Relaxed structures: Pm-3m TbHg(111) on R-3 In6WO12(0001)

3 cells of TbHg(111) on 1 of In6WO12(0001), with [1-21] along [11-20]; the film is strained by +4.9% and +4.9% in the plane and −2.9% along its normal. The learned potential PET-MAD placed the film on the substrate, for up to three pairs of terminations. DFT then relaxed up to 6 Å on each side of the interface, with the rest of the substrate held and the rest of the film rigid, and the same atoms of each slab alone.

The interface (18 Hg, 42 In, 84 O, 18 Tb and 7 W atoms), relaxed in r2SCAN+rVV10:
169
Lattice="9.4966 0 0 -4.7483 8.2243 0 0 0 48" pbc="T T F"
O 0.8 1.418 7.369
O -3.926 6.826 7.367
O 3.121 8.218 7.366
O 4.019 0.945 7.806
O 6.669 3.01 7.807
O 3.556 4.273 7.807
W -0.002 0.002 8.189
In 6.158 1.032 8.275
In 2.56 2.374 8.278
In 5.523 4.821 8.275
In -0.98 3.371 8.715
In 2.317 5.691 8.717
In -1.34 7.387 8.716
O 1.05 3.849 8.863
O -1.943 5.39 8.86
O 0.891 7.212 8.861
O 1.649 0.221 9.481
O 8.487 1.318 9.483
O 4.113 6.69 9.481
O 5.621 1.386 10.355
O 3.136 2.664 10.356
O 5.486 4.176 10.354
O -0.857 3.708 10.881
O 1.967 5.63 10.884
O -1.109 7.113 10.883
In 1.323 3.699 11.195
In -2.208 5.228 11.196
In 0.884 7.524 11.196
W 4.748 2.743 11.438
In 2.179 0.272 11.583
In 8.172 1.753 11.585
In 3.894 6.205 11.583
O 0.847 1.809 11.966
O -3.605 6.588 11.966
O 2.759 8.055 11.966
O 4.088 1.276 12.461
O 6.347 2.902 12.461
O 3.809 4.046 12.461
O 0.939 4.178 13.323
O -1.599 5.322 13.323
O 0.66 6.948 13.323
O 1.984 0.163 13.835
O 8.363 1.636 13.835
O 3.898 6.425 13.835
In 0.864 2.054 14.187
In -3.401 6.449 14.187
In 2.537 7.945 14.187
W 0 5.483 14.384
In 3.885 0.687 14.58
In 6.959 3.021 14.58
In 3.401 4.517 14.58
O 5.882 1.105 14.932
O 2.764 2.578 14.932
O 5.599 4.541 14.932
O -0.66 4.018 15.444
O 1.599 5.644 15.444
O -0.939 6.787 15.444
O 0.66 1.465 16.306
O -3.809 6.92 16.306
O 3.149 8.063 16.306
O 3.898 0.942 16.818
O 6.732 2.905 16.818
O 3.615 4.378 16.818
In 6.096 0.966 17.17
In 2.537 2.462 17.17
In 5.612 4.796 17.17
W 0 0 17.366
In -0.864 3.428 17.563
In 2.211 5.762 17.563
In -1.347 7.258 17.563
O 1.133 3.846 17.915
O -1.984 5.319 17.915
O 0.851 7.283 17.915
O 1.599 0.161 18.426
O 8.558 1.304 18.426
O 4.088 6.759 18.426
O 5.687 1.437 19.289
O 3.149 2.58 19.289
O 5.408 4.207 19.289
O -0.851 3.683 19.8
O 1.984 5.646 19.8
O -1.133 7.119 19.8
In 1.347 3.708 20.153
In -2.211 5.204 20.153
In 0.864 7.537 20.153
W 4.748 2.741 20.349
In 2.211 0.279 20.546
In 8.149 1.775 20.546
In 3.885 6.17 20.546
O 0.851 1.8 20.898
O -3.615 6.588 20.898
O 2.764 8.061 20.898
O 4.088 1.276 21.409
O 6.347 2.902 21.409
O 3.809 4.046 21.409
O -1.562 5.361 22.223
O 0.619 7.079 22.348
O 1.089 4.178 22.393
O 1.969 0.146 22.818
O 8.399 1.584 22.839
O 3.868 6.4 22.804
In 0.936 2.084 23.099
In -3.465 6.431 23.085
In 2.479 7.924 23.108
In 3.97 0.53 23.42
In 6.964 2.966 23.507
In 3.222 4.509 23.475
W -0.161 5.469 23.489
O 5.629 4.503 23.873
O 2.909 2.463 23.988
O 5.875 1.151 24.051
O -0.83 4.038 24.387
O -0.936 6.808 24.446
O 1.517 5.615 24.484
O -3.928 6.887 25.314
O 3.101 7.962 25.297
O 0.709 1.526 25.37
O 3.61 4.579 25.836
In 5.686 4.774 25.968
W -0.007 0.087 26.128
In 2.89 2.579 26.12
In 6.125 0.859 26.183
O 6.524 2.879 26.384
O 4.026 0.938 26.536
In 1.848 5.581 26.574
O 1.463 3.639 27.285
O 8.321 0.872 27.544
O 1.321 7.361 27.489
O -3.692 8.147 27.681
O -3.022 5.25 27.771
Tb 0.573 2.12 28.493
In 7.063 3.313 28.478
In 3.833 0.297 28.598
Tb -3.633 6.556 29.284
Tb 2.445 8.056 29.281
O 3.653 6.268 29.519
Hg 4.954 2.519 30.434
Hg -0.208 5.706 30.458
Hg 0.276 0.711 31.021
Tb 3.174 5.128 31.267
Tb -1.614 3.043 31.485
Tb 3.298 0.19 31.551
Hg 6.443 0.033 32.464
Hg -3.165 5.655 32.463
Hg 1.494 2.837 32.663
Tb 0.103 5.593 33.534
Tb 4.8 2.779 33.604
Tb 4.664 8.056 33.725
Hg 7.908 2.695 34.611
Hg 3.16 5.437 34.611
Hg -1.588 8.178 34.611
Tb 1.577 2.695 35.647
Tb 6.326 5.437 35.647
Tb 1.577 8.178 35.647
Hg 4.748 2.69 36.65
Hg -0.001 5.431 36.65
Hg 4.748 8.173 36.65
Tb 7.903 2.697 37.677
Tb 3.155 5.439 37.677
Tb -1.594 8.18 37.677
Hg 1.589 2.702 38.855
Hg 6.337 5.444 38.855
Hg 1.589 8.185 38.855
Tb 4.747 2.706 39.674
Tb -0.001 5.447 39.674
Tb 4.747 8.188 39.674
Hg 7.921 2.701 40.593
Hg 3.173 5.443 40.593
Hg -1.575 8.184 40.593

The slab of R-3 In6WO12(0001) alone (42 In, 84 O and 7 W atoms), relaxed in r2SCAN+rVV10:
133
Lattice="9.4966 0 0 -4.7483 8.2243 0 0 0 33.6" pbc="T T F"
O 0.8 1.418 6.801
O -3.926 6.826 6.799
O 3.121 8.218 6.798
O 4.019 0.945 7.238
O 6.669 3.01 7.238
O 3.556 4.273 7.239
W -0.002 0.002 7.621
In 6.158 1.032 7.707
In 2.56 2.374 7.71
In 5.523 4.821 7.707
In -0.98 3.371 8.147
In 2.317 5.691 8.149
In -1.34 7.387 8.148
O 1.05 3.849 8.294
O -1.943 5.39 8.292
O 0.891 7.212 8.292
O 1.649 0.221 8.913
O 8.487 1.318 8.915
O 4.113 6.69 8.912
O 5.621 1.386 9.787
O 3.136 2.664 9.787
O 5.486 4.176 9.786
O -0.857 3.708 10.313
O 1.967 5.63 10.315
O -1.109 7.113 10.314
In 1.323 3.699 10.627
In -2.208 5.228 10.627
In 0.884 7.524 10.627
W 4.748 2.743 10.87
In 2.179 0.272 11.015
In 8.172 1.753 11.017
In 3.894 6.205 11.015
O 0.847 1.809 11.398
O -3.605 6.588 11.398
O 2.759 8.055 11.398
O 4.088 1.276 11.893
O 6.347 2.902 11.893
O 3.809 4.046 11.893
O 0.939 4.178 12.755
O -1.599 5.322 12.755
O 0.66 6.948 12.755
O 1.984 0.163 13.267
O 8.363 1.636 13.267
O 3.898 6.425 13.267
In 0.864 2.054 13.619
In -3.401 6.449 13.619
In 2.537 7.945 13.619
W 0 5.483 13.815
In 3.885 0.687 14.012
In 6.959 3.021 14.012
In 3.401 4.517 14.012
O 5.882 1.105 14.364
O 2.764 2.578 14.364
O 5.599 4.541 14.364
O -0.66 4.018 14.875
O 1.599 5.644 14.875
O -0.939 6.787 14.875
O 0.66 1.465 15.738
O -3.809 6.92 15.738
O 3.149 8.063 15.738
O 3.898 0.942 16.249
O 6.732 2.905 16.249
O 3.615 4.378 16.249
In 6.096 0.966 16.602
In 2.537 2.462 16.602
In 5.612 4.796 16.602
W 0 0 16.798
In -0.864 3.428 16.995
In 2.211 5.762 16.995
In -1.347 7.258 16.995
O 1.133 3.846 17.347
O -1.984 5.319 17.347
O 0.851 7.283 17.347
O 1.599 0.161 17.858
O 8.558 1.304 17.858
O 4.088 6.759 17.858
O 5.687 1.437 18.721
O 3.149 2.58 18.721
O 5.408 4.207 18.721
O -0.851 3.683 19.232
O 1.984 5.646 19.232
O -1.133 7.119 19.232
In 1.347 3.708 19.584
In -2.211 5.204 19.584
In 0.864 7.537 19.584
W 4.748 2.741 19.781
In 2.211 0.279 19.977
In 8.149 1.775 19.977
In 3.885 6.17 19.977
O 0.851 1.8 20.33
O -3.615 6.588 20.33
O 2.764 8.061 20.33
O 4.088 1.276 20.841
O 6.347 2.902 20.841
O 3.809 4.046 20.841
O 0.88 4.146 21.691
O -1.598 5.39 21.691
O 0.718 6.913 21.691
O 1.987 0.179 22.2
O 8.348 1.63 22.201
O 3.91 6.414 22.2
In 0.847 2.021 22.579
In -3.421 6.48 22.579
In 2.574 7.946 22.579
W 0 5.482 22.72
In 3.861 0.714 22.97
In 6.947 2.985 22.969
In 3.437 4.522 22.97
O 5.859 1.101 23.284
O 2.773 2.599 23.284
O 5.614 4.523 23.284
O -0.768 4.061 23.8
O 1.615 5.527 23.802
O -0.848 6.858 23.802
O 0.623 1.545 24.683
O -3.726 6.911 24.681
O 3.097 7.99 24.683
O 3.856 1.016 25.305
O 6.689 2.83 25.303
O 3.701 4.376 25.303
In 6.093 0.838 25.449
In 2.429 2.529 25.448
In 5.725 4.855 25.448
In -0.778 3.401 25.872
In 2.191 5.847 25.873
In -1.408 7.196 25.875
W 4.749 8.221 25.967
O 1.188 3.951 26.346
O -1.919 5.219 26.344
O 0.733 7.276 26.348
O 1.63 0.034 26.784
O 8.649 1.39 26.783
O 3.966 6.792 26.785

The strained slab of Pm-3m TbHg(111) alone (18 Hg and 18 Tb atoms), relaxed in r2SCAN+rVV10:
36
Lattice="9.4966 0 0 -4.7483 8.2243 0 0 0 24" pbc="T T F"
Tb 1.579 2.673 6.607
Tb 6.319 5.407 6.607
Tb 1.572 8.159 6.607
Hg 4.736 2.666 7.219
Hg -0.012 5.411 7.22
Hg 4.739 8.15 7.22
Tb 7.92 2.682 8.422
Tb 3.166 5.427 8.422
Tb -1.582 8.162 8.419
Hg 1.606 2.708 9.529
Hg -3.139 5.455 9.529
Hg 1.605 8.194 9.529
Tb 4.752 2.683 10.386
Tb 0.004 5.424 10.39
Tb 4.752 8.165 10.391
Hg 7.905 2.664 11.498
Hg 3.157 5.406 11.498
Hg -1.591 8.147 11.498
Tb 1.574 2.664 12.534
Tb 6.323 5.406 12.534
Tb 1.574 8.147 12.534
Hg 4.745 2.659 13.537
Hg -0.004 5.4 13.537
Hg 4.745 8.142 13.537
Tb 7.9 2.666 14.564
Tb 3.152 5.408 14.564
Tb -1.597 8.149 14.564
Hg 1.586 2.671 15.742
Hg 6.334 5.413 15.742
Hg 1.586 8.154 15.742
Tb 4.745 2.675 16.561
Tb -0.004 5.416 16.561
Tb 4.744 8.158 16.561
Hg 7.918 2.671 17.48
Hg 3.17 5.412 17.48
Hg -1.578 8.153 17.48

The interface (18 Hg, 42 In, 84 O, 18 Tb and 7 W atoms), relaxed in r2SCAN+rVV10:
169
Lattice="9.4966 0 0 -4.7483 8.2243 0 0 0 46.08" pbc="T T F"
O 0.8 1.418 6.832
O -3.926 6.826 6.83
O 3.121 8.218 6.828
O 4.019 0.945 7.269
O 6.669 3.01 7.269
O 3.556 4.273 7.269
W -0.002 0.002 7.652
In 6.158 1.032 7.738
In 2.56 2.374 7.741
In 5.523 4.821 7.737
In -0.98 3.371 8.178
In 2.317 5.691 8.18
In -1.34 7.387 8.179
O 1.05 3.849 8.325
O -1.943 5.39 8.323
O 0.891 7.212 8.323
O 1.649 0.221 8.944
O 8.487 1.318 8.946
O 4.113 6.69 8.943
O 5.621 1.386 9.817
O 3.136 2.664 9.818
O 5.486 4.176 9.817
O -0.857 3.708 10.344
O 1.967 5.63 10.346
O -1.109 7.113 10.345
In 1.323 3.699 10.658
In -2.208 5.228 10.658
In 0.884 7.524 10.658
W 4.748 2.743 10.901
In 2.179 0.272 11.046
In 8.172 1.753 11.047
In 3.894 6.205 11.046
O 0.847 1.809 11.429
O -3.605 6.588 11.429
O 2.759 8.055 11.428
O 4.088 1.276 11.923
O 6.347 2.902 11.923
O 3.809 4.046 11.923
O 0.939 4.178 12.786
O -1.599 5.322 12.786
O 0.66 6.948 12.786
O 1.984 0.163 13.297
O 8.363 1.636 13.297
O 3.898 6.425 13.297
In 0.864 2.054 13.649
In -3.401 6.449 13.649
In 2.537 7.945 13.649
W 0 5.483 13.846
In 3.885 0.687 14.043
In 6.959 3.021 14.043
In 3.401 4.517 14.043
O 5.882 1.105 14.395
O 2.764 2.578 14.395
O 5.599 4.541 14.395
O -0.66 4.018 14.906
O 1.599 5.644 14.906
O -0.939 6.787 14.906
O 0.66 1.465 15.769
O -3.809 6.92 15.769
O 3.149 8.063 15.769
O 3.898 0.942 16.28
O 6.732 2.905 16.28
O 3.615 4.378 16.28
In 6.096 0.966 16.632
In 2.537 2.462 16.632
In 5.612 4.796 16.632
W 0 0 16.829
In -0.864 3.428 17.025
In 2.211 5.762 17.025
In -1.347 7.258 17.025
O 1.133 3.846 17.378
O -1.984 5.319 17.378
O 0.851 7.283 17.378
O 1.599 0.161 17.889
O 8.558 1.304 17.889
O 4.088 6.759 17.889
O 5.687 1.437 18.752
O 3.149 2.58 18.752
O 5.408 4.207 18.752
O -0.851 3.683 19.263
O 1.984 5.646 19.263
O -1.133 7.119 19.263
In 1.347 3.708 19.615
In -2.211 5.204 19.615
In 0.864 7.537 19.615
W 4.748 2.741 19.812
In 2.211 0.279 20.008
In 8.149 1.775 20.008
In 3.885 6.17 20.008
O 0.851 1.8 20.36
O -3.615 6.588 20.36
O 2.764 8.061 20.36
O 4.088 1.276 20.872
O 6.347 2.902 20.872
O 3.809 4.046 20.872
O -1.579 5.214 21.68
O 0.641 6.938 21.704
O 1.124 4.257 21.775
O 1.922 0.189 22.221
O 8.362 1.592 22.245
O 3.856 6.431 22.287
In 0.858 2.086 22.615
In -3.346 6.416 22.613
In 2.525 7.968 22.627
W 0.005 5.495 22.731
In 3.837 0.666 22.981
In 6.922 2.968 22.979
In 3.441 4.49 22.956
O 5.835 1.044 23.373
O 2.78 2.563 23.394
O 5.6 4.528 23.426
O -0.526 3.856 23.69
O -1.3 6.665 23.669
O 1.195 5.952 24.074
O -3.877 7.013 24.706
O 0.687 1.482 24.773
O 3.078 8.152 24.891
O 6.833 2.785 25.142
O 3.362 4.62 25.084
O 3.795 0.747 25.177
In 2.692 2.572 25.645
W 9.481 0.008 25.744
In -0.743 3.391 25.719
In -1.597 7.075 25.748
In 5.909 1.002 25.831
In 5.527 4.485 25.758
In 2.004 5.879 26.104
O -1.916 5.118 26.213
O 1.053 3.984 26.675
O 0.359 7.043 26.821
O -0.337 1.581 27.006
O 3.731 6.918 26.956
O -3.342 7.747 27.051
Hg 4.323 3.04 28.092
Hg 7.366 1.047 28.491
Tb 0.956 2.652 28.458
Tb 5.122 6.432 28.535
Hg -1.356 5.064 28.556
Tb 0.046 7.988 28.76
Hg 1.949 5.691 30.144
Hg 2.035 0.257 30.283
Hg 6.537 3.229 30.277
Tb 3.595 3.085 31.154
Tb 8.231 0.35 31.266
Tb -1.188 5.712 31.31
Hg 5.067 0.292 32.123
Hg 0.506 3.021 32.118
Hg 5.067 5.902 32.067
Tb 1.939 0.3 33.238
Tb 6.687 3.041 33.238
Tb 1.938 5.782 33.238
Hg 8.27 0.3 34.274
Hg 3.521 3.041 34.274
Hg -1.227 5.782 34.274
Tb 5.1 0.293 35.353
Tb 0.352 3.034 35.353
Tb 5.1 5.776 35.353
Hg 1.936 0.299 36.304
Hg 6.684 3.04 36.304
Hg 1.935 5.782 36.304
Tb 8.271 0.289 37.423
Tb 3.522 3.03 37.423
Tb -1.226 5.772 37.423
Hg 5.11 0.299 38.65
Hg 0.362 3.04 38.65
Hg 5.11 5.782 38.65
Tb 1.945 0.297 39.243
Tb 6.694 3.038 39.243
Tb 1.945 5.78 39.243

The strained slab of Pm-3m TbHg(111) alone (18 Hg and 18 Tb atoms), relaxed in r2SCAN+rVV10:
36
Lattice="9.4966 0 0 -4.7483 8.2243 0 0 0 24" pbc="T T F"
Hg 8.307 0.324 6.568
Hg 3.558 3.065 6.568
Hg -1.19 5.806 6.568
Tb 5.14 0.319 7.46
Tb 0.392 3.061 7.46
Tb 5.14 5.802 7.46
Hg 1.983 0.339 8.276
Hg 6.732 3.08 8.276
Hg 1.983 5.822 8.276
Tb 8.312 0.33 9.473
Tb 3.563 3.072 9.473
Tb -1.185 5.813 9.473
Hg 5.151 0.346 10.485
Hg 0.403 3.087 10.485
Hg 5.151 5.829 10.485
Tb 1.989 0.346 11.466
Tb 6.737 3.088 11.466
Tb 1.989 5.829 11.466
Hg 8.32 0.346 12.502
Hg 3.572 3.088 12.502
Hg -1.177 5.829 12.502
Tb 5.15 0.339 13.581
Tb 0.402 3.081 13.581
Tb 5.15 5.822 13.581
Hg 1.986 0.345 14.532
Hg 6.734 3.087 14.532
Hg 1.986 5.828 14.532
Tb 8.321 0.336 15.651
Tb 3.572 3.077 15.651
Tb -1.176 5.819 15.651
Hg 5.161 0.345 16.878
Hg 0.412 3.087 16.878
Hg 5.161 5.828 16.878
Tb 1.995 0.343 17.471
Tb 6.744 3.085 17.471
Tb 1.995 5.826 17.471
